Relaxed structures: Fddd Ag2SeO4(011) on F-43m GaSb(110)

1 cell of Ag2SeO4(011) on 2 of GaSb(110), with [100] along [001]; the film is strained by +4.2% and +2.6% in the plane and −6.2% along its normal. The learned potential PET-MAD placed the film on the substrate, for up to three pairs of terminations. DFT then relaxed up to 6 Å on each side of the interface, with the rest of the substrate held and the rest of the film rigid, and the same atoms of each slab alone.

The interface (24 Ag, 22 Ga, 48 O, 22 Sb and 12 Se atoms), relaxed in r2SCAN+rVV10:
128
Lattice="0 6.1097 0 -8.6404 0 0 0 0 60.48" pbc="T T F"
Sb -6.486 1.736 7.602
Sb -2.166 1.736 7.602
Ga -4.328 0.458 8.382
Ga -0.007 0.458 8.382
Ga -6.476 3.026 9.94
Ga -2.155 3.026 9.94
Sb -8.637 4.568 10.068
Sb -4.317 4.568 10.068
Ga -8.637 0.015 12.211
Ga -4.317 0.015 12.211
Sb -6.477 1.552 12.175
Sb -2.157 1.552 12.175
Ga -6.48 3.055 14.357
Ga -2.16 3.055 14.357
Sb -4.32 4.582 14.357
Sb 0 4.582 14.357
Ga -4.32 0 16.517
Ga 0 0 16.517
Sb -6.48 1.527 16.517
Sb -2.16 1.527 16.517
Ga -6.48 3.055 18.677
Ga -2.16 3.055 18.677
Sb -4.32 4.582 18.677
Sb 0 4.582 18.677
Ga -4.32 0 20.837
Ga 0 0 20.837
Sb -6.48 1.527 20.837
Sb -2.16 1.527 20.837
Ga -6.48 3.055 22.997
Ga -2.16 3.055 22.997
Sb -4.32 4.582 22.997
Sb 0 4.582 22.997
Sb -6.484 1.517 25.145
Sb -2.161 1.514 25.149
Ga -4.323 6.103 25.162
Ga -0.002 6.088 25.19
Ga -6.465 3.006 27.327
Ga -2.176 3.003 27.332
Sb -0.003 4.519 27.347
Sb -4.316 4.569 27.317
Ga -4.31 0.1 29.4
Ga -0.037 0.114 29.364
Sb -6.498 1.555 29.516
Sb -2.167 1.624 29.572
O -4.377 4.842 30.805
O -8.562 5.215 31.14
Ag -6.762 3.537 31.178
Ag -1.504 3.297 31.508
Se -4.318 5.2 32.462
O -4.364 0.702 32.647
O -1.359 0.865 32.657
Se -0.045 6.024 32.665
O -7.29 0.745 32.933
O -5.628 4.457 33.144
O -2.941 4.485 33.059
O -0.148 4.775 33.744
Ag -3.151 2.197 33.83
Ag -7.551 2.838 33.77
O -5.344 2.044 35.012
O -0.984 2.486 35.035
Ag -6.311 6.047 35.121
Ag -1.974 4.605 35.362
O -6.813 4.002 36.147
O -2.52 0.596 36.165
Se -5.466 3.034 36.338
Se -1.138 1.496 36.353
O -8.43 0.531 36.545
O -4.084 3.936 36.525
O -5.579 2.099 37.708
O -1.267 2.449 37.71
Ag -8.585 4.494 37.661
Ag -4.279 6.108 37.655
Ag -7.573 1.477 38.833
Ag -3.266 3.093 38.827
O -1.95 5.136 38.781
O -6.272 5.487 38.784
O -3.421 0.947 39.946
O -7.769 3.651 39.964
Se -2.074 6.089 40.137
Se -6.386 4.551 40.153
O -0.692 0.881 40.324
O -5.037 3.586 40.344
Ag -5.193 1.439 41.46
Ag -0.887 3.054 41.454
O -2.187 5.154 41.507
O -6.515 5.503 41.51
Ag -8.514 0.038 42.627
O -7.198 2.081 42.58
O -2.88 2.432 42.583
Ag -4.181 4.532 42.633
O -0.029 4.002 43.746
O -4.377 0.596 43.764
Se -7.322 3.034 43.937
Se -2.994 1.496 43.952
O -1.645 0.531 44.143
O -5.941 3.936 44.124
O -7.435 2.099 45.307
O -3.123 2.449 45.309
Ag -1.801 4.494 45.26
Ag -6.135 6.108 45.254
Ag -0.789 1.477 46.432
Ag -5.122 3.093 46.426
O -3.806 5.136 46.38
O -8.129 5.487 46.383
O -5.277 0.947 47.545
O -0.985 3.651 47.563
Se -3.93 6.089 47.736
Se -8.243 4.551 47.752
O -2.549 0.881 47.923
O -6.894 3.586 47.943
Ag -6.961 1.419 49.127
Ag -2.66 3.099 49.109
O -4.076 5.126 49.08
O -8.35 5.523 49.093
Ag -1.692 0.178 50.214
O -4.58 2.266 50.162
O -0.264 2.276 50.16
Ag -6.018 4.353 50.233
O -6.07 0.474 51.495
O -1.755 4.075 51.481
Se -4.728 1.444 51.606
Se -0.418 3.102 51.601
O -3.404 0.451 51.847
O -7.734 4.095 51.849
Ag -8.34 0.076 52.281
Ag -4.014 4.476 52.287
O -0.555 2.011 52.826
O -4.863 2.539 52.827

The strained slab of Fddd Ag2SeO4(011) alone (24 Ag, 48 O and 12 Se atoms), relaxed in r2SCAN+rVV10:
84
Lattice="0 6.1097 0 -8.6404 0 0 0 0 35.84" pbc="T T F"
O -0.268 5.054 7.14
O -4.575 5.562 7.148
Ag -5.4 1.398 7.715
Ag -1.082 3.105 7.706
O -1.704 1.023 8.146
O -6.019 3.485 8.145
Se -0.39 0.019 8.376
Se -4.7 4.483 8.381
O -7.679 0.968 8.509
O -3.355 3.525 8.509
Ag -3.399 1.309 9.774
Ag -7.717 3.204 9.758
O -4.855 5.316 9.814
O -0.55 5.291 9.807
Ag -6.805 0.046 10.83
Ag -2.468 4.457 10.847
O -5.393 2.05 10.873
O -1.025 2.435 10.888
O -2.56 0.576 12.045
O -6.853 3.982 12.027
Se -1.178 1.477 12.234
Se -5.506 3.015 12.218
O -8.469 0.511 12.425
O -4.124 3.916 12.405
Ag -8.624 4.474 13.541
Ag -4.318 6.089 13.535
O -5.619 2.079 13.588
O -1.306 2.429 13.591
Ag -7.613 1.458 14.713
Ag -3.306 3.073 14.707
O -1.989 5.116 14.661
O -6.312 5.468 14.664
O -3.461 0.928 15.826
O -7.808 3.631 15.844
Se -6.426 4.532 16.033
Se -2.114 6.07 16.017
O -0.732 0.861 16.204
O -5.077 3.566 16.224
Ag -5.232 1.419 17.34
Ag -0.926 3.034 17.334
O -2.227 5.134 17.387
O -6.555 5.484 17.39
Ag -8.554 0.018 18.507
O -7.238 2.061 18.46
O -2.92 2.413 18.463
Ag -4.221 4.513 18.513
O -4.416 0.576 19.644
O -0.069 3.982 19.626
Se -3.034 1.477 19.832
Se -7.362 3.015 19.817
O -1.685 0.511 20.023
O -5.98 3.916 20.004
Ag -1.84 4.474 21.14
Ag -6.175 6.089 21.134
O -7.475 2.079 21.187
O -3.163 2.429 21.189
Ag -0.829 1.458 22.312
Ag -5.162 3.073 22.306
O -3.846 5.116 22.26
O -8.168 5.468 22.263
O -5.317 0.928 23.425
O -1.024 3.631 23.443
Se -8.282 4.532 23.632
Se -3.97 6.07 23.616
O -2.588 0.861 23.803
O -6.933 3.566 23.823
Ag -7 1.4 25.007
Ag -2.699 3.079 24.989
O -4.115 5.106 24.96
O -8.39 5.504 24.973
O -4.62 2.246 26.043
O -0.304 2.257 26.04
Ag -1.732 0.158 26.094
Ag -6.057 4.333 26.113
O -6.109 0.455 27.376
O -1.795 4.056 27.361
Se -4.768 1.424 27.486
Se -0.458 3.082 27.481
O -3.443 0.431 27.727
O -7.774 4.076 27.729
Ag -8.38 0.057 28.162
Ag -4.054 4.456 28.167
O -0.595 1.992 28.706
O -4.903 2.519 28.707
